Relaxed structures from a DFT study of interstitial H near the interface of amorphous HfO2 on amorphous In3GaZn2O8

They can include metastable forms and reference structures, such as a clean host or a free molecule. Learned potentials proposed many of the starting structures, and made any amorphous part.

A periodic cell (Ga10HHf40In30O160Zn20, charge -1), relaxed in r2SCAN:
261
Lattice="11 0 0 0 11 0 0 0 26.6804" pbc="T T T"
O 4.365 5.716 0.332
In 1.754 9.232 0.264
O 5.097 10.972 0.508
Ga 0.858 4.069 0.736
O 3.499 8.238 0.735
In 9.631 1.819 0.945
O 10.527 5.379 0.894
Zn 5.126 1.843 1.08
O 0.427 7.766 1.119
O 7.016 5.274 1.435
Zn 6.926 7.367 1.436
O 7.433 9.648 1.493
O 8.874 7.329 1.576
In 9.646 9.378 1.789
O 0.619 2.596 1.905
O 0.739 10.187 1.901
In 1.905 0.93 2.004
O 1.966 5.039 1.967
In 4.898 9.486 1.975
In 3.691 6.482 2.122
In 8.909 5.249 2.323
Zn 7.256 0.375 2.372
O 3.609 2.127 2.407
Ga 0.763 6.443 2.399
O 9.27 0.391 2.478
O 6.458 2.248 2.513
Zn 5.967 4.098 2.511
O 9.171 3.181 2.719
O 5.411 7.584 2.77
O 3.16 10.383 2.942
Zn 3.06 3.768 3.271
O 2.141 7.317 3.302
O 4.618 5.001 3.487
O 10.532 5.902 3.646
O 5.808 10.672 3.581
In 1.573 9.228 3.733
Zn 4.277 0.836 3.837
O 10.308 9.078 3.87
Zn 7.814 2.43 3.958
In 0.028 3.349 3.953
O 0.736 1.236 4.242
O 7.907 5.616 4.203
In 9.979 0.105 4.527
In 9.278 7.36 4.649
In 5.811 6.589 4.697
O 1.881 3.926 4.755
O 7.332 8.109 4.824
O 8.04 0.682 4.928
In 6.692 9.93 5.383
O 3.513 1.315 5.479
O 7.061 3.096 5.628
O 9.809 3.614 5.585
O 3.874 6.932 5.683
Ga 8.102 4.649 5.822
O 1.893 9.27 5.794
In 1.567 1.16 6.235
In 2.637 5.279 6.15
O 6.364 5.504 6.375
O 4.79 9.697 6.364
O 10.69 0.056 6.526
O 9.973 7.964 6.488
Ga 3.404 8.465 6.581
Zn 5.494 3.613 6.818
Ga 4.281 0.403 6.907
In 7.627 1.468 6.951
Zn 0.344 9.199 6.995
O 7.508 10.415 7.239
O 8.914 5.353 7.342
O 5.569 1.58 7.387
O 3.787 4.197 7.439
O 1.048 5.587 7.392
In 10.643 4.003 7.607
O 2.752 0.276 7.889
O 0.887 2.266 7.901
Ga 9.154 7.11 7.865
O 9.12 2.367 8.016
Zn 6.598 5.964 8.279
O 2.927 8.105 8.349
O 7.514 7.684 8.43
In 10.293 0.613 8.576
O 6.295 3.987 8.692
Zn 1.462 6.74 8.928
O 0.487 9.802 8.879
In 7.051 9.613 9.11
O 10.457 7.123 9.188
Zn 5.454 1.373 9.41
Zn 2.098 2.018 9.391
In 4.322 4.459 9.476
In 2.605 9.862 9.534
In 8.094 3.442 9.64
O 5.071 10.432 9.608
O 7.322 1.369 9.704
O 10.275 4.227 9.73
O 9.031 10.1 9.775
O 3.979 2.459 9.886
O 5.352 6.354 9.851
O 8.086 5.505 10.154
O 2.666 5.669 10.184
Ga 10.487 8.834 10.271
O 10.397 1.283 10.529
Ga 9.857 5.934 10.596
O 2.275 0.505 10.741
O 1.334 8.015 10.729
In 3.801 7.296 10.845
O 1.65 2.983 11.205
In 7.012 6.908 11.224
O 6.598 8.95 11.177
In 8.495 0.721 11.266
O 9.207 7.678 11.308
O 3.551 9.187 11.527
In 10.605 3.116 11.624
Ga 5.184 10.124 11.562
O 8.483 2.95 11.74
Zn 0.725 0.428 11.857
In 3.553 1.939 11.941
O 3.998 4.075 12.125
In 2.01 4.845 12.06
O 10.823 5.304 12.128
O 10.798 9.723 12.084
O 5.429 0.9 12.231
O 5.135 6.789 12.594
H 7.673 5.94 12.694
In 1.279 8.33 12.807
Zn 8.009 4.343 12.996
O 8.007 10.769 12.993
In 9.069 8.838 13.056
O 10.748 1.528 13.163
Ga 4.929 5.085 13.295
O 2.226 6.485 13.416
O 2.568 0.998 13.563
O 5.154 9.868 13.669
O 6.311 4 13.807
O 1.172 3.906 13.922
O 10.609 7.562 13.927
Zn 5.789 8.044 13.982
Hf 6.331 0.417 14.22
O 7.663 8.007 14.268
Zn 3.334 10.375 14.334
O 9.287 4.569 14.433
Hf 0.033 5.65 14.369
Zn 9.757 0.715 14.703
Hf 1.148 2.048 14.681
O 2.218 8.77 14.688
O 4.295 5.296 15.045
O 5.179 1.917 15.117
O 8.053 0.432 15.401
Hf 3.085 6.963 15.376
O 0.453 10.925 15.374
Zn 8.324 6.798 15.555
O 10.418 2.393 15.719
O 4.846 7.974 15.695
Hf 5.817 3.897 15.788
O 1.486 5.842 15.93
O 2.433 2.382 16.224
O 5.831 10.752 16.192
O 6.985 5.459 16.342
O 10.003 5.992 16.267
O 3.085 10.724 16.299
O 7.487 2.813 16.394
Hf 9.268 3.887 16.418
Hf 1.336 9.74 16.664
Hf 4.321 1.199 16.853
O 7.621 7.921 17.108
Hf 5.797 8.925 17.194
Hf 7.779 0.924 17.325
O 2.471 7.826 17.311
O 4.633 3.4 17.35
O 10.78 8.302 17.403
O 0.114 4.112 17.616
Hf 0.619 6.43 17.692
O 9.474 10.686 17.669
Hf 2.002 3.32 17.908
O 8.623 4.654 18.221
O 5.931 1.278 18.322
O 9.211 2.065 18.298
Hf 7.092 6.023 18.328
O 5.281 7.383 18.431
Hf 9.023 8.817 18.359
O 4.48 9.9 18.531
O 7.218 10.036 18.534
O 1.275 10.671 18.483
O 3.341 1.884 18.683
O 2.177 5.17 18.753
O 0.875 2.139 19.133
Hf 10.471 0.562 19.243
O 5.971 4.817 19.315
Hf 5.226 3.005 19.433
Hf 10.037 3.668 19.443
Hf 3.583 8.142 19.35
O 10.669 5.863 19.532
O 8.341 7.181 19.512
O 1.464 7.709 19.754
O 9.993 9.487 20.025
Hf 5.899 10.702 20.04
Hf 2.491 0.662 20.087
O 6.812 2.441 20.51
O 4.509 1.034 20.73
O 9.816 1.933 20.735
O 8.706 4.496 20.743
Hf 1.52 5.768 20.657
O 3.614 6.596 20.675
O 2.716 9.696 20.735
O 5.094 9.041 20.919
O 0.635 0.177 21.017
O 4.277 3.692 21.135
O 0.476 3.985 21.059
Hf 9.293 6.34 21.154
Hf 0.7 9.067 21.202
O 7.327 10.664 21.401
O 2.298 1.918 21.718
O 0.099 6.973 21.905
Hf 7.487 3.471 21.998
Hf 0.316 2.136 22.09
O 8.032 7.612 22.107
Hf 4.4 5.488 22.21
O 6.414 5.197 22.383
O 2.264 5.622 22.55
Hf 4.15 2.139 22.642
Hf 3.915 9.118 22.584
Hf 8.209 9.528 22.674
O 1.968 8.554 22.828
O 10.226 9.392 22.81
O 4.197 0.015 23.115
O 8.858 5.36 23.098
O 6.188 2.35 23.259
O 8.9 2.606 23.287
O 4.816 7.356 23.284
O 4.043 4.045 23.622
O 0.614 0.659 23.735
O 0.444 3.237 23.824
Hf 7.264 6.584 23.811
Hf 1.362 6.858 23.834
O 7.277 8.648 24.277
O 8.626 10.92 24.256
Hf 9.736 4.192 24.546
O 3.223 1.823 24.552
Hf 7.529 1.699 24.685
Hf 10.514 10.239 24.7
O 6.142 0.178 24.918
O 10.939 5.897 24.903
O 3.754 9.184 24.87
O 5.768 5.771 25.004
O 2.816 6.295 25.063
O 0.593 8.492 25.246
Hf 4.138 0.107 25.258
Hf 1.19 1.877 25.276
O 8.064 3.499 25.509
O 8.41 6.268 25.501
Hf 3.888 4.293 25.594
Hf 4.501 7.366 25.602
Hf 7.282 9.892 26.097
O 10.859 0.552 26.212
O 10.618 3.108 26.202
O 9.296 9.145 26.225
O 5.317 3.106 26.33
O 2.191 3.497 26.275
Zn 6.769 4.669 26.315
Hf 10.043 7.105 26.353
O 2.406 0.299 26.51
O 7.941 0.95 26.634
O 6.062 8.267 26.573

A periodic cell (Ga10HHf40In30O160Zn20, charge -1), relaxed in r2SCAN:
261
Lattice="11 0 0 0 11 0 0 0 26.6804" pbc="T T T"
O 4.354 5.707 0.329
In 1.734 9.233 0.266
O 5.07 10.981 0.518
Ga 0.849 4.062 0.741
O 3.478 8.235 0.735
O 10.523 5.377 0.915
In 9.63 1.814 0.952
Zn 5.088 1.854 1.066
O 0.408 7.768 1.13
O 7.001 5.279 1.439
Zn 6.918 7.377 1.427
O 7.435 9.625 1.482
O 8.865 7.321 1.592
In 9.637 9.369 1.804
O 0.592 2.594 1.913
O 0.73 10.179 1.925
In 1.884 0.928 2.018
O 1.947 5.021 1.995
In 4.87 9.483 1.965
In 3.67 6.474 2.107
Zn 7.243 0.393 2.272
In 8.89 5.25 2.334
O 3.58 2.141 2.39
Ga 0.743 6.437 2.403
O 9.257 0.384 2.49
O 6.418 2.246 2.525
Zn 5.939 4.096 2.488
O 9.142 3.181 2.742
O 5.393 7.585 2.763
O 3.152 10.389 2.966
Zn 3.036 3.762 3.298
O 2.133 7.304 3.299
O 4.597 4.999 3.482
O 5.821 10.681 3.54
O 10.526 5.89 3.668
Zn 4.305 0.863 3.797
In 1.577 9.213 3.75
O 10.299 9.069 3.9
Zn 7.775 2.401 3.966
In 10.994 3.384 3.961
O 0.719 1.264 4.241
O 7.902 5.619 4.22
In 9.987 0.105 4.542
In 5.784 6.583 4.663
In 9.27 7.357 4.687
O 1.87 3.856 4.812
O 7.309 8.088 4.868
O 8.049 0.678 4.954
In 6.676 9.937 5.335
O 3.56 1.386 5.436
O 9.788 3.636 5.615
O 7.066 3.08 5.658
O 3.88 6.902 5.729
Ga 8.086 4.643 5.832
O 1.871 9.155 5.81
In 1.591 1.326 6.199
In 2.634 5.245 6.188
O 6.326 5.49 6.338
O 4.766 9.702 6.325
O 10.747 0.086 6.536
O 9.884 8.016 6.552
Ga 3.405 8.445 6.605
Zn 5.505 3.567 6.842
Ga 4.29 0.427 6.851
In 7.66 1.438 6.98
Zn 0.344 9.205 7.01
O 7.505 10.361 7.204
O 0.944 5.609 7.281
O 5.595 1.567 7.396
O 8.829 5.366 7.391
O 3.828 4.195 7.459
In 10.569 4.018 7.639
O 2.726 0.324 7.768
O 0.899 2.352 7.912
Ga 9.108 7.112 7.912
O 9.12 2.345 8.076
Zn 6.391 6.048 8.145
O 2.938 8.111 8.405
In 10.379 0.603 8.582
O 7.51 7.601 8.713
O 6.371 4.056 8.761
Zn 1.31 6.625 8.893
O 0.571 9.755 8.906
In 7.06 9.748 9.113
O 10.368 7.065 9.256
Zn 5.446 1.357 9.428
Zn 2.058 2.167 9.447
In 2.703 10.028 9.448
In 4.345 4.446 9.536
O 4.968 10.434 9.531
O 7.32 1.199 9.678
In 8.077 3.404 9.747
O 9.113 10.062 9.732
O 10.117 4.284 9.763
O 5.291 6.405 9.758
O 3.99 2.45 9.87
O 2.544 5.511 9.962
Ga 10.543 8.8 10.292
O 10.485 1.279 10.515
In 3.555 7.347 10.516
O 2.278 0.598 10.708
Ga 9.826 5.936 10.784
O 1.252 7.797 10.799
In 7.008 7.086 10.957
O 8.041 5.268 11.076
O 6.615 9.125 11.119
In 8.586 0.635 11.25
O 1.687 3.069 11.241
O 9.153 7.689 11.358
O 3.464 9.23 11.443
Ga 5.106 10.122 11.555
In 10.653 3.104 11.673
O 8.538 2.75 11.752
Zn 0.787 0.398 11.873
In 3.568 1.974 11.958
O 4.097 4.097 12.036
In 2.118 4.966 12.033
H 3.738 6.536 12.125
O 10.852 9.695 12.068
O 5.408 0.888 12.212
O 10.892 5.271 12.168
O 6.04 6.665 12.766
In 1.329 8.299 12.834
Zn 8.054 4.29 12.89
O 8.06 10.766 13.007
Ga 5.083 5.168 13.147
In 9.131 8.851 13.123
O 10.778 1.487 13.156
O 2.571 0.976 13.55
O 2.032 6.418 13.615
O 5.162 9.83 13.634
O 6.385 3.971 13.729
O 1.187 3.87 13.921
O 10.631 7.556 13.951
Zn 5.921 8.052 14.06
Hf 6.343 0.393 14.194
Zn 3.364 10.362 14.348
O 9.228 4.682 14.385
Hf 0.102 5.64 14.404
O 7.784 8.209 14.476
Zn 9.743 0.724 14.687
Hf 1.154 2.037 14.681
O 2.253 8.756 14.711
O 4.357 5.337 14.901
O 5.188 1.912 15.065
O 8.043 0.448 15.398
Hf 3.095 6.92 15.407
O 0.434 10.923 15.387
Zn 8.376 6.793 15.556
O 10.39 2.436 15.67
Hf 5.833 3.907 15.692
O 4.849 7.971 15.694
O 1.554 5.745 16.045
O 2.439 2.389 16.219
O 5.815 10.747 16.17
O 7.016 5.443 16.316
O 10.046 5.98 16.283
O 3.077 10.745 16.302
O 7.482 2.816 16.372
Hf 9.232 3.917 16.384
Hf 1.339 9.739 16.658
Hf 4.327 1.233 16.819
O 7.599 7.886 17.154
Hf 5.792 8.923 17.196
Hf 7.77 0.927 17.316
O 4.683 3.405 17.292
O 2.475 7.825 17.337
O 10.777 8.296 17.408
O 0.077 4.085 17.633
Hf 0.62 6.43 17.727
O 9.463 10.673 17.665
Hf 1.962 3.327 17.897
O 8.604 4.637 18.217
O 5.917 1.278 18.305
O 9.194 2.044 18.306
Hf 7.083 6.015 18.314
O 5.255 7.37 18.421
Hf 9.012 8.807 18.356
O 4.475 9.886 18.54
O 7.209 10.039 18.528
O 1.27 10.661 18.481
O 3.338 1.92 18.672
O 2.168 5.142 18.793
O 0.865 2.12 19.133
Hf 10.456 0.546 19.242
O 5.95 4.826 19.322
Hf 3.567 8.131 19.333
Hf 5.215 3.014 19.403
Hf 10.011 3.649 19.44
O 10.655 5.843 19.544
O 8.333 7.162 19.518
O 1.438 7.689 19.754
O 9.98 9.477 20.027
Hf 5.893 10.704 20.035
Hf 2.484 0.662 20.061
O 6.787 2.428 20.501
O 4.491 1.025 20.72
O 9.801 1.914 20.74
Hf 1.503 5.751 20.674
O 3.596 6.603 20.687
O 2.706 9.685 20.727
O 8.689 4.483 20.751
O 5.1 9.046 20.93
O 0.632 0.166 21.013
O 4.274 3.684 21.131
O 0.455 3.968 21.069
Hf 9.278 6.327 21.154
Hf 0.692 9.059 21.198
O 7.325 10.667 21.399
O 2.288 1.909 21.708
O 0.083 6.962 21.918
Hf 7.463 3.453 21.991
Hf 0.309 2.121 22.081
O 8.021 7.608 22.11
Hf 4.392 5.478 22.198
O 6.404 5.188 22.385
Hf 4.135 2.129 22.63
O 2.254 5.609 22.561
Hf 3.905 9.113 22.57
Hf 8.196 9.525 22.671
O 1.955 8.545 22.826
O 10.212 9.393 22.812
O 4.186 0.009 23.115
O 8.847 5.358 23.11
O 6.173 2.337 23.266
O 8.872 2.598 23.294
O 4.802 7.35 23.289
O 4.033 4.036 23.616
O 0.607 0.647 23.741
O 0.427 3.22 23.824
Hf 7.252 6.577 23.807
Hf 1.346 6.852 23.832
O 7.265 8.642 24.278
O 8.607 10.912 24.274
Hf 9.725 4.178 24.542
O 3.209 1.818 24.553
Hf 7.507 1.7 24.696
Hf 10.502 10.231 24.7
O 6.128 0.171 24.931
O 10.925 5.888 24.911
O 3.736 9.179 24.87
O 5.755 5.765 25.002
O 2.8 6.287 25.069
O 0.582 8.484 25.25
Hf 4.122 0.1 25.254
Hf 1.178 1.87 25.277
O 8.06 3.491 25.525
O 8.389 6.271 25.515
Hf 3.877 4.286 25.584
Hf 4.484 7.361 25.588
Hf 7.28 9.873 26.084
O 10.844 0.546 26.218
O 10.61 3.106 26.207
O 9.291 9.133 26.228
O 5.317 3.106 26.32
O 2.182 3.493 26.28
Zn 6.768 4.679 26.312
Hf 10.031 7.096 26.355
O 2.389 0.293 26.516
O 6.038 8.269 26.57
O 7.918 0.945 26.666

A periodic cell (Ga10HHf40In30O160Zn20, net moment 1 μB), relaxed in r2SCAN:
261
Lattice="11 0 0 0 11 0 0 0 26.6804" pbc="T T T"
O 4.338 5.726 0.32
In 1.727 9.255 0.281
O 5.075 10.983 0.502
Ga 0.831 4.077 0.741
O 3.478 8.25 0.72
In 9.618 1.824 0.95
O 10.498 5.381 0.889
Zn 5.065 1.857 1.07
O 0.416 7.761 1.116
O 6.985 5.287 1.427
Zn 6.905 7.386 1.427
O 7.424 9.642 1.476
O 8.856 7.33 1.569
In 9.629 9.374 1.803
O 0.563 2.607 1.895
O 0.713 10.185 1.923
O 1.934 5.029 1.998
In 4.854 9.495 1.969
In 1.85 0.946 2.055
In 3.663 6.482 2.108
Zn 7.233 0.382 2.317
In 8.876 5.253 2.318
O 3.56 2.153 2.397
Ga 0.74 6.449 2.41
O 9.245 0.39 2.476
O 6.398 2.236 2.518
Zn 5.931 4.093 2.48
O 9.121 3.186 2.739
O 5.387 7.593 2.758
O 3.136 10.399 2.962
Zn 3.017 3.776 3.314
O 2.13 7.316 3.304
O 4.587 5 3.475
O 5.796 10.672 3.554
O 10.518 5.871 3.659
Zn 4.293 0.877 3.793
In 1.574 9.223 3.772
Zn 7.76 2.4 3.949
O 10.29 9.056 3.897
In 10.969 3.409 3.96
O 0.708 1.282 4.221
O 7.888 5.604 4.216
In 9.981 0.104 4.519
In 5.77 6.558 4.66
In 9.25 7.352 4.678
O 1.851 3.844 4.844
O 8.031 0.657 4.932
O 7.285 8.057 4.912
In 6.654 9.914 5.341
O 3.537 1.373 5.444
O 7.049 3.062 5.647
O 9.782 3.648 5.644
Ga 8.076 4.629 5.829
O 3.873 6.87 5.752
O 1.896 9.16 5.84
In 1.563 1.363 6.186
In 2.609 5.234 6.215
O 6.302 5.445 6.339
O 4.761 9.696 6.385
O 10.744 0.083 6.517
O 9.9 7.973 6.552
Ga 3.417 8.415 6.622
Zn 5.481 3.55 6.817
Ga 4.26 0.424 6.852
In 7.645 1.417 6.93
Zn 0.328 9.2 6.971
O 7.499 10.346 7.215
O 5.582 1.549 7.417
O 8.791 5.346 7.424
O 3.794 4.14 7.481
O 1.002 5.553 7.451
In 10.542 4.005 7.664
O 2.729 0.404 7.851
O 0.849 2.326 7.936
Ga 9.122 7.093 7.919
O 9.071 2.306 8.094
Zn 6.465 6.008 8.133
O 2.99 8.084 8.447
In 10.342 0.577 8.555
O 7.526 7.572 8.748
O 6.36 4.025 8.771
O 0.545 9.738 8.884
Zn 1.391 6.674 8.981
In 7.036 9.698 9.103
O 10.374 7.01 9.274
Zn 5.422 1.309 9.411
Zn 2.135 2.047 9.36
In 2.656 9.97 9.442
In 4.355 4.435 9.5
O 4.922 10.389 9.612
O 7.283 1.121 9.744
O 5.332 6.375 9.742
O 9.088 9.998 9.736
In 8.013 3.294 9.757
O 10.028 4.224 9.804
O 4.011 2.449 9.927
O 2.696 5.612 10.183
Ga 10.529 8.766 10.267
O 10.431 1.19 10.522
In 3.732 7.383 10.595
O 2.29 0.524 10.747
O 1.28 7.842 10.742
Ga 9.782 5.898 10.77
In 6.978 7.053 11.007
O 1.662 3.008 11.172
O 7.985 5.24 11.155
O 6.599 9.089 11.152
In 8.558 0.495 11.273
O 9.135 7.64 11.335
In 10.624 3.017 11.586
O 3.46 9.163 11.576
Ga 5.101 10.126 11.578
O 8.478 2.64 11.79
Zn 0.752 0.353 11.857
In 3.547 1.932 11.956
In 2.026 4.846 12.056
O 10.825 9.652 12.069
O 5.431 0.901 12.248
O 4.052 4.049 12.187
O 10.849 5.229 12.176
O 5.207 6.881 12.445
In 1.394 8.32 12.777
Zn 8.226 4.199 12.851
In 9.122 8.727 13.115
O 8.07 10.625 13.075
O 10.812 1.495 13.157
Ga 4.792 5.286 13.237
O 2.329 6.471 13.427
O 2.613 0.994 13.591
O 5.181 9.863 13.652
O 6.538 4.666 13.79
O 1.225 3.901 13.937
O 10.702 7.535 13.916
Zn 5.823 8.061 13.943
O 7.658 7.529 14.002
H 6.928 5.515 14.085
Hf 6.352 0.434 14.194
O 9.257 4.615 14.409
Hf 0.076 5.622 14.387
Zn 3.37 10.365 14.356
Zn 9.773 0.717 14.697
Hf 1.179 2.042 14.689
O 2.238 8.781 14.702
O 5.267 2.056 15.038
O 4.311 5.323 15.024
O 8.05 0.518 15.396
Hf 3.095 7.01 15.414
O 0.46 10.943 15.386
Zn 8.359 6.806 15.622
O 10.438 2.429 15.691
O 4.883 7.998 15.662
Hf 5.776 3.96 15.838
O 1.515 5.851 15.949
O 5.789 10.807 16.125
O 2.485 2.435 16.212
O 10.031 5.992 16.253
O 3.091 10.773 16.3
O 7.479 2.891 16.368
Hf 9.281 3.904 16.422
O 6.924 5.529 16.375
Hf 1.344 9.765 16.682
Hf 4.316 1.266 16.813
O 7.644 8.023 17.019
Hf 5.789 8.979 17.185
Hf 7.784 0.99 17.324
O 2.486 7.866 17.309
O 4.654 3.491 17.36
O 10.782 8.329 17.385
O 0.118 4.137 17.614
Hf 0.633 6.461 17.708
O 9.47 10.74 17.659
Hf 1.996 3.359 17.908
O 8.623 4.706 18.195
O 5.923 1.331 18.274
O 9.22 2.13 18.258
Hf 9.027 8.868 18.342
Hf 7.073 6.062 18.356
O 5.307 7.429 18.415
O 4.483 9.932 18.518
O 7.205 10.088 18.497
O 1.277 10.705 18.474
O 3.359 1.914 18.646
O 2.181 5.198 18.75
O 0.891 2.166 19.123
Hf 10.475 0.603 19.239
O 5.982 4.847 19.344
Hf 10.032 3.716 19.444
Hf 3.598 8.179 19.381
Hf 5.235 3.029 19.46
O 10.666 5.897 19.518
O 8.342 7.238 19.485
O 1.474 7.737 19.739
O 10.003 9.533 19.998
Hf 5.892 10.727 20.033
Hf 2.495 0.704 20.077
O 6.827 2.455 20.495
O 4.512 1.07 20.709
O 9.816 1.973 20.711
O 8.68 4.54 20.713
Hf 1.519 5.799 20.664
O 3.622 6.612 20.665
O 2.711 9.735 20.723
O 5.079 9.065 20.902
O 0.634 0.211 21.004
O 0.468 4.02 21.047
O 4.277 3.714 21.135
Hf 9.285 6.374 21.153
Hf 0.697 9.102 21.197
O 7.326 10.671 21.377
O 2.294 1.95 21.706
O 0.096 7.002 21.887
Hf 7.494 3.495 22
Hf 0.311 2.162 22.095
O 8.019 7.632 22.091
Hf 4.397 5.515 22.225
O 6.409 5.209 22.386
O 2.259 5.654 22.544
Hf 3.906 9.145 22.595
Hf 4.143 2.165 22.654
Hf 8.203 9.547 22.669
O 1.962 8.581 22.814
O 10.22 9.413 22.79
O 4.184 0.046 23.103
O 8.857 5.375 23.073
O 6.186 2.366 23.238
O 8.902 2.622 23.271
O 4.811 7.378 23.267
O 4.032 4.064 23.617
O 0.599 0.682 23.726
O 0.443 3.261 23.815
Hf 7.257 6.598 23.81
Hf 1.35 6.887 23.841
O 8.619 10.934 24.244
O 7.273 8.661 24.263
Hf 9.728 4.21 24.545
O 3.215 1.849 24.555
Hf 7.519 1.708 24.679
Hf 10.506 10.25 24.698
O 3.758 9.2 24.845
O 6.13 0.193 24.91
O 10.93 5.914 24.896
O 5.755 5.792 24.994
O 2.804 6.311 25.048
O 0.59 8.508 25.239
Hf 4.122 0.123 25.261
Hf 1.175 1.886 25.282
O 8.038 3.518 25.479
O 8.405 6.266 25.485
Hf 3.861 4.301 25.593
Hf 4.488 7.381 25.598
Hf 7.274 9.898 26.086
O 10.845 0.554 26.207
O 10.592 3.11 26.183
O 9.285 9.148 26.209
O 5.295 3.121 26.327
O 2.162 3.518 26.273
Zn 6.749 4.678 26.306
Hf 10.03 7.114 26.352
O 2.386 0.31 26.499
O 7.926 0.962 26.627
O 6.052 8.276 26.551
